Relaxed surfaces of TlAlO3 (Pnma)

Miller indices refer to the conventional cell with roughly a = 5.3 Å, b = 7.5 Å, c = 5.2 Å. A slab's termination, or an adsorbate's site, needn't be the most stable one. Unless it was free, the lattice is the bulk crystal's, which may come from another functional.

A (121) slab (16 Al, 48 O and 16 Tl atoms), relaxed in r2SCAN with the first 32 atoms held:
80
Lattice="7.42 0 0 -0.16 10.5575 0 0 0 24.627" pbc="T T F"
O 5.648 2.688 10.497
Tl 1.775 0.171 10.921
Tl 5.579 0.238 10.854
O 5.562 7.52 10.949
Al 0.08 2.739 10.994
Al 3.79 2.739 10.994
Al 0 8.017 10.994
Al 3.71 8.017 10.994
O 1.858 8.515 11.038
Tl 2.001 5.239 11.134
Tl 5.805 5.306 11.066
O 1.932 2.789 11.491
O 7.222 1.154 12.05
O 4.011 4.416 11.968
O 0.358 6.447 12.035
O 4.191 9.516 12.149
O 7.019 3.912 12.478
O 4.148 1.717 12.577
O 3.432 6.981 12.591
O 7.199 9.012 12.659
O 2.018 0.082 13.136
Tl 1.789 8.189 13.493
Al 0.16 0.132 13.633
Al 3.87 0.132 13.633
O 1.932 4.913 13.589
Al 0.08 5.411 13.633
Al 3.79 5.411 13.633
Tl 5.405 8.122 13.561
Tl 2.175 2.7 13.706
O 5.648 5.909 13.678
Tl 5.791 2.633 13.773
O 5.722 0.183 14.13
O 3.563 1.714 7.406
O 3.643 7.015 7.393
O 7.124 8.998 7.369
O 7.181 3.67 7.461
O 1.825 5.157 7.899
Tl 1.833 2.867 8.02
Tl 1.839 8.008 8.131
Tl 5.414 2.745 8.193
Tl 5.53 7.887 8.207
O 1.831 10.211 8.221
O 5.691 0.491 8.344
Al 3.76 0.213 8.502
Al 0.054 5.211 8.487
Al 3.571 5.525 8.521
Al -0.092 10.448 8.474
O 5.531 5.503 8.562
O 0.248 6.948 9.221
O 3.528 3.806 9.332
O 4.008 9.126 9.348
O 0.583 1.544 9.399
O 0.276 4.327 10.041
O 3.24 6.526 9.962
O 7.108 9.585 10.047
O 3.562 1.104 10.081
O 0.388 1.767 14.546
O 4.102 3.843 14.58
O 3.514 9.102 14.586
O 0.55 6.903 14.665
O 3.367 1.327 15.228
O 7.202 4.303 15.279
O 0.262 9.622 15.295
O 3.542 6.48 15.406
Al 0.19 2.658 16.125
Al 0.219 7.904 16.106
O 5.679 7.926 16.065
Al 3.736 8.218 16.14
Al 3.882 2.98 16.153
O 5.679 2.38 16.283
Tl 5.956 0.126 16.434
O 1.959 3.217 16.406
Tl 5.68 5.542 16.42
Tl 1.951 5.42 16.496
Tl 2.117 0.004 16.607
O 1.965 8.271 16.728
O 0.387 1.157 17.221
O 0.147 6.413 17.234
O 4.03 9.759 17.166
O 4.086 4.43 17.258

A (100) slab (8 Al, 24 O and 8 Tl atoms), relaxed in r2SCAN:
40
Lattice="5.1899 0 0 0 7.5119 0 0 0 24.5658" pbc="T T F"
O 1.508 3.84 7.32
O 1.508 7.428 7.32
Tl 2.588 5.634 7.907
O 4.747 5.634 8.024
Tl 2.45 1.878 8.175
Al 0.087 3.869 8.501
Al 0.087 7.399 8.501
O 0.264 1.878 8.554
O 3.598 0.236 9.213
O 3.598 3.52 9.213
O 1.034 4.143 9.99
O 1.034 7.125 9.99
Tl 0.018 1.878 10.831
Al 2.647 3.839 10.868
O 3.131 5.634 10.877
Al 2.647 7.429 10.868
O 2.2 1.878 10.974
Tl 0.08 5.634 11.32
O 4.146 0.36 11.994
O 4.146 3.396 11.994
O 1.551 4.116 12.572
O 1.551 7.152 12.572
Tl 2.675 1.878 13.246
O 4.795 5.634 13.591
Al 0.052 0.083 13.697
O 0.536 1.878 13.689
Al 0.052 3.673 13.697
Tl 2.613 5.634 13.735
O 3.629 0.387 14.575
O 3.629 3.369 14.575
O 1.003 3.992 15.353
O 1.003 7.276 15.353
O 2.859 5.634 16.012
Al 2.682 0.113 16.065
Al 2.682 3.643 16.065
Tl 5.045 5.634 16.39
O 2.152 1.878 16.542
Tl 5.183 1.878 16.658
O 4.102 0.084 17.246
O 4.102 3.672 17.246

A (120) slab (16 Al, 48 O and 16 Tl atoms), relaxed in r2SCAN with the first 32 atoms held:
80
Lattice="5.1899 0 0 0 12.9968 0 0 0 26.2857" pbc="T T F"
Al 0 6.484 10.844
Al 0 12.983 10.844
O 2.093 3.383 10.949
Tl 0.067 9.908 10.968
O 3.663 1.111 11.169
O 1.068 7.968 11.423
O 3.663 7.164 11.798
O 1.068 1.025 12.052
Tl 2.662 5.224 12.253
O 4.688 11.749 12.272
Al 2.595 2.15 12.377
Al 2.595 8.648 12.377
O 0.502 5.547 12.482
Tl 2.528 12.072 12.5
O 4.122 3.275 12.701
O 1.527 10.132 12.956
O 4.122 9.327 13.33
O 1.527 3.188 13.585
O 3.097 0.916 13.804
Tl 5.123 7.388 13.785
Al 0 4.313 13.909
Al 0 10.812 13.909
Tl 0.067 1.239 14.033
O 2.093 7.711 14.014
O 3.663 5.438 14.234
O 1.068 12.296 14.488
O 3.663 11.491 14.863
O 1.068 5.352 15.117
O 4.688 3.08 15.337
Tl 2.662 9.552 15.318
Al 2.595 6.477 15.442
Al 2.595 12.975 15.442
O 4.893 0.925 6.878
O 0.863 7.423 7.059
Tl 5.136 11.954 7.533
Tl 0.047 5.58 7.696
O 4.19 10.029 7.811
O 3.126 5.457 7.859
Al 5.146 2.187 8.037
Al 0.124 8.693 8.031
O 2.126 12.022 7.961
O 0.995 3.632 8.161
O 3.577 2.768 8.67
O 1.525 9.447 8.793
Tl 2.68 0.799 9.136
Tl 2.534 7.467 9.116
Al 2.585 4.292 9.194
O 4.646 7.596 9.3
Al 2.697 10.805 9.289
O 0.538 1.272 9.489
O 4.136 12.018 9.61
O 1.408 5.756 9.813
O 4.079 4.98 10.304
O 1.468 11.754 10.512
O 3.174 9.654 10.716
Tl 5.139 3.119 10.803
Tl 2.544 3.344 15.483
O 0.579 9.805 15.569
O 4.063 7.706 15.774
O 1.484 1.483 15.982
O 4.003 0.707 16.472
O 1.541 7.442 16.676
O 3.133 5.19 16.797
Al 0.102 8.654 16.997
O 2.051 11.863 16.986
Al 5.18 2.171 17.092
Tl 0.085 5.664 17.15
Tl 5.129 11.992 17.169
O 4.12 10.013 17.493
O 0.983 3.694 17.615
O 3.59 2.831 18.125
Al 2.551 4.275 18.249
O 4.721 7.438 18.324
Al 2.719 10.767 18.255
O 0.531 1.006 18.427
O 1.595 9.431 18.474
Tl 2.642 0.883 18.59
Tl 2.541 7.506 18.752
O 3.458 12.036 19.227
O 2.298 5.538 19.407

A (001) slab (8 Al, 24 O and 8 Tl atoms), relaxed in r2SCAN:
40
Lattice="5.303 0 0 0 7.5119 0 0 0 24.3205" pbc="T T F"
O 3.634 3.817 7.362
O 3.634 7.451 7.362
O 0.194 1.878 7.725
Tl 2.571 1.878 7.948
Tl 2.576 5.634 8.092
O 0.268 5.634 8.346
Al 5.181 0.137 8.377
Al 5.181 3.619 8.377
O 1.558 0.284 9.265
O 1.558 3.472 9.265
O 4.265 0.345 9.928
O 4.265 3.411 9.928
O 2.912 5.634 10.342
Al 2.644 3.771 10.822
Al 2.644 7.497 10.822
Tl 0.235 1.878 10.872
Tl 5.114 5.634 10.858
O 2.444 1.878 11.286
O 1.078 4.136 11.871
O 1.078 7.132 11.871
O 3.73 4.136 12.45
O 3.73 7.132 12.45
O 5.096 1.878 13.035
Tl 2.887 1.878 13.448
Al 5.296 3.771 13.498
Tl 2.462 5.634 13.462
Al 5.296 7.497 13.498
O 0.261 5.634 13.979
O 1.613 0.345 14.392
O 1.613 3.411 14.392
O 4.21 0.284 15.055
O 4.21 3.472 15.055
Al 2.53 0.137 15.943
Al 2.53 3.619 15.943
O 2.92 5.634 15.975
Tl 5.227 5.634 16.229
Tl 5.222 1.878 16.372
O 2.845 1.878 16.595
O 0.982 3.817 16.959
O 0.982 7.451 16.959
